Relaxed structures from a DFT study of TiF3 adsorbed on N/Ti-terminated TiN(100)

They can include metastable forms and reference structures, such as a clean host or a free molecule. Learned potentials proposed many of the starting structures, and made any amorphous part.

A slab (F3N48Ti49), relaxed in rev-vdW-DF2 with the first 48 atoms held:
100
Lattice="10.7848 0 0 -4.148 9.9552 0 0 0 22.5" pbc="T T F"
N 0.01 0 6
Ti 2.084 0.415 6
N 4.158 0.83 6
Ti 6.232 1.244 6
N 8.306 1.659 6
Ti -0.405 2.074 6
N 1.669 2.489 6
Ti 3.743 2.904 6
N 5.817 3.318 6
Ti 7.891 3.733 6
N -0.82 4.148 6
Ti 1.254 4.563 6
N 3.328 4.978 6
Ti 5.402 5.392 6
N 7.476 5.807 6
Ti -1.234 6.222 6
N 0.84 6.637 6
Ti 2.914 7.052 6
N 4.988 7.466 6
Ti 7.062 7.881 6
N -1.649 8.296 6
Ti 0.425 8.711 6
N 2.499 9.126 6
Ti 4.573 9.54 6
Ti 0.01 0 8.115
N 2.084 0.415 8.115
Ti 4.158 0.83 8.115
N 6.232 1.244 8.115
Ti 8.306 1.659 8.115
N -0.405 2.074 8.115
Ti 1.669 2.489 8.115
N 3.743 2.904 8.115
Ti 5.817 3.318 8.115
N 7.891 3.733 8.115
Ti -0.82 4.148 8.115
N 1.254 4.563 8.115
Ti 3.328 4.978 8.115
N 5.402 5.392 8.115
Ti 7.476 5.807 8.115
N -1.234 6.222 8.115
Ti 0.84 6.637 8.115
N 2.914 7.052 8.115
Ti 4.988 7.466 8.115
N 7.062 7.881 8.115
Ti -1.649 8.296 8.115
N 0.425 8.711 8.115
Ti 2.499 9.126 8.115
N 4.573 9.54 8.115
N 0.008 0 10.239
Ti 2.078 0.428 10.222
N 4.158 0.834 10.239
Ti 6.226 1.27 10.217
N 8.309 1.662 10.241
Ti -0.391 2.079 10.228
Ti 7.871 3.726 10.227
N -0.819 4.148 10.244
Ti 1.28 4.549 10.229
N 3.328 4.976 10.243
Ti 5.388 5.369 10.23
N 7.474 5.807 10.242
Ti -1.23 6.219 10.211
N 0.839 6.631 10.239
Ti 2.914 7.031 10.216
N 4.989 7.466 10.24
Ti 7.064 7.883 10.212
N -1.65 8.294 10.235
Ti 0.422 8.711 10.214
N 2.502 9.125 10.238
Ti 4.574 9.55 10.211
N 1.669 2.488 10.258
Ti 3.742 2.922 10.32
N 5.816 3.318 10.255
Ti 4.176 0.724 12.219
Ti 8.317 1.649 12.232
Ti -0.832 4.16 12.233
Ti 7.478 5.821 12.232
Ti 0.822 6.651 12.229
Ti 5 7.485 12.227
Ti -1.665 8.282 12.226
Ti 2.517 9.125 12.224
Ti -4.138 9.942 12.232
Ti 1.594 2.464 12.324
Ti 5.893 3.328 12.324
Ti 3.311 5.07 12.333
N 2.907 7.1 12.346
N 2.089 0.397 12.372
N 6.232 1.229 12.369
N -0.418 2.067 12.383
N 3.746 2.882 12.408
N 7.906 3.736 12.382
N 1.235 4.575 12.36
N 5.415 5.415 12.362
N -1.238 6.222 12.377
N 7.062 7.881 12.382
N 0.425 8.7 12.382
N 4.575 9.541 12.378
Ti 3.655 3.355 14.276
F 1.975 2.497 14.531
F 5.536 3.212 14.53
F 3.288 5.184 14.543

A slab (F3N48Ti49), relaxed in rev-vdW-DF2 with the first 48 atoms held:
100
Lattice="10.7848 0 0 -4.148 9.9552 0 0 0 22.5" pbc="T T F"
N 0.01 0 6
Ti 2.084 0.415 6
N 4.158 0.83 6
Ti 6.232 1.244 6
N 8.306 1.659 6
Ti -0.405 2.074 6
N 1.669 2.489 6
Ti 3.743 2.904 6
N 5.817 3.318 6
Ti 7.891 3.733 6
N -0.82 4.148 6
Ti 1.254 4.563 6
N 3.328 4.978 6
Ti 5.402 5.392 6
N 7.476 5.807 6
Ti -1.234 6.222 6
N 0.84 6.637 6
Ti 2.914 7.052 6
N 4.988 7.466 6
Ti 7.062 7.881 6
N -1.649 8.296 6
Ti 0.425 8.711 6
N 2.499 9.126 6
Ti 4.573 9.54 6
Ti 0.01 0 8.115
N 2.084 0.415 8.115
Ti 4.158 0.83 8.115
N 6.232 1.244 8.115
Ti 8.306 1.659 8.115
N -0.405 2.074 8.115
Ti 1.669 2.489 8.115
N 3.743 2.904 8.115
Ti 5.817 3.318 8.115
N 7.891 3.733 8.115
Ti -0.82 4.148 8.115
N 1.254 4.563 8.115
Ti 3.328 4.978 8.115
N 5.402 5.392 8.115
Ti 7.476 5.807 8.115
N -1.234 6.222 8.115
Ti 0.84 6.637 8.115
N 2.914 7.052 8.115
Ti 4.988 7.466 8.115
N 7.062 7.881 8.115
Ti -1.649 8.296 8.115
N 0.425 8.711 8.115
Ti 2.499 9.126 8.115
N 4.573 9.54 8.115
N 0.009 0.001 10.24
Ti 2.092 0.42 10.211
N 4.159 0.833 10.24
Ti 6.233 1.222 10.227
N 8.307 1.657 10.242
Ti -0.404 2.078 10.211
N 1.67 2.487 10.238
Ti 3.741 2.918 10.227
N 5.817 3.319 10.244
Ti 7.887 3.737 10.21
N -0.821 4.146 10.235
Ti 1.268 4.562 10.222
Ti 5.38 5.411 10.229
N 7.471 5.805 10.239
Ti -1.234 6.219 10.213
N 0.843 6.638 10.238
N 4.987 7.466 10.243
Ti 7.041 7.873 10.216
N -1.651 8.298 10.237
Ti 0.451 8.715 10.217
Ti 4.556 9.518 10.23
N 3.328 4.977 10.258
Ti 2.931 7.058 10.322
N 2.498 9.125 10.255
Ti 0.022 0.018 12.226
Ti 4.144 0.836 12.232
Ti 8.318 1.666 12.231
Ti 1.656 2.483 12.232
Ti 5.833 3.311 12.232
Ti -0.827 4.128 12.225
Ti 7.495 5.796 12.228
Ti 0.735 6.613 12.219
Ti -1.657 8.312 12.224
Ti 3.334 4.899 12.324
Ti 5.08 7.486 12.332
N 7.108 7.894 12.346
Ti 2.478 9.199 12.324
N 2.083 0.417 12.378
N 6.229 1.259 12.381
N -0.406 2.074 12.382
N 3.742 2.889 12.382
N 7.892 3.729 12.377
N 1.236 4.56 12.371
N 5.421 5.38 12.36
N -1.244 6.218 12.382
N 2.892 7.045 12.41
N 0.411 8.705 12.368
N 4.589 9.56 12.362
Ti 3.362 7.143 14.277
F 3.213 5.264 14.536
F 5.191 7.508 14.539
F 2.505 8.821 14.534

A slab (F3N48Ti49), relaxed in rev-vdW-DF2 with the first 48 atoms held:
100
Lattice="10.7848 0 0 -4.148 9.9552 0 0 0 22.5" pbc="T T F"
N 0.01 0 6
Ti 2.084 0.415 6
N 4.158 0.83 6
Ti 6.232 1.244 6
N 8.306 1.659 6
Ti -0.405 2.074 6
N 1.669 2.489 6
Ti 3.743 2.904 6
N 5.817 3.318 6
Ti 7.891 3.733 6
N -0.82 4.148 6
Ti 1.254 4.563 6
N 3.328 4.978 6
Ti 5.402 5.392 6
N 7.476 5.807 6
Ti -1.234 6.222 6
N 0.84 6.637 6
Ti 2.914 7.052 6
N 4.988 7.466 6
Ti 7.062 7.881 6
N -1.649 8.296 6
Ti 0.425 8.711 6
N 2.499 9.126 6
Ti 4.573 9.54 6
Ti 0.01 0 8.115
N 2.084 0.415 8.115
Ti 4.158 0.83 8.115
N 6.232 1.244 8.115
Ti 8.306 1.659 8.115
N -0.405 2.074 8.115
Ti 1.669 2.489 8.115
N 3.743 2.904 8.115
Ti 5.817 3.318 8.115
N 7.891 3.733 8.115
Ti -0.82 4.148 8.115
N 1.254 4.563 8.115
Ti 3.328 4.978 8.115
N 5.402 5.392 8.115
Ti 7.476 5.807 8.115
N -1.234 6.222 8.115
Ti 0.84 6.637 8.115
N 2.914 7.052 8.115
Ti 4.988 7.466 8.115
N 7.062 7.881 8.115
Ti -1.649 8.296 8.115
N 0.425 8.711 8.115
Ti 2.499 9.126 8.115
N 4.573 9.54 8.115
N 0.013 0.002 10.247
Ti 2.066 0.41 10.222
N 4.154 0.83 10.239
Ti 6.244 1.236 10.214
Ti -0.408 2.061 10.222
N 1.67 2.491 10.238
Ti 3.744 2.903 10.211
N 5.815 3.322 10.239
Ti 7.89 3.729 10.214
N -0.821 4.149 10.238
Ti 1.251 4.565 10.21
N 3.326 4.976 10.238
Ti 5.4 5.41 10.222
N 7.475 5.811 10.241
Ti -1.239 6.225 10.211
N 0.838 6.638 10.238
Ti 2.924 7.059 10.222
N 4.986 7.463 10.247
Ti 7.038 7.897 10.233
N -1.654 8.296 10.241
Ti 0.428 8.713 10.214
N 8.307 1.654 10.25
N 2.504 9.127 10.25
Ti 4.588 9.53 10.362
Ti 4.148 0.845 12.229
Ti 8.282 1.746 12.248
Ti 1.672 2.509 12.227
Ti 5.799 3.321 12.229
Ti -0.808 4.159 12.228
Ti 3.311 4.967 12.227
Ti 7.49 5.801 12.23
Ti 0.834 6.622 12.228
Ti -1.638 8.286 12.23
Ti 2.409 9.115 12.248
Ti 0.091 0.035 12.315
Ti 4.987 7.378 12.315
N 2.109 0.426 12.36
N 6.226 1.249 12.377
N -0.407 2.092 12.374
N 3.739 2.906 12.377
N 7.888 3.741 12.38
N 1.251 4.565 12.382
N 5.402 5.365 12.359
N -1.235 6.223 12.377
N 2.896 7.046 12.374
N 7.072 7.874 12.368
N 0.417 8.711 12.38
N 4.573 9.54 12.479
Ti 4.843 9.359 14.385
F 10.76 0.029 14.511
F 4.948 7.486 14.511
F 7.689 0.27 15.304
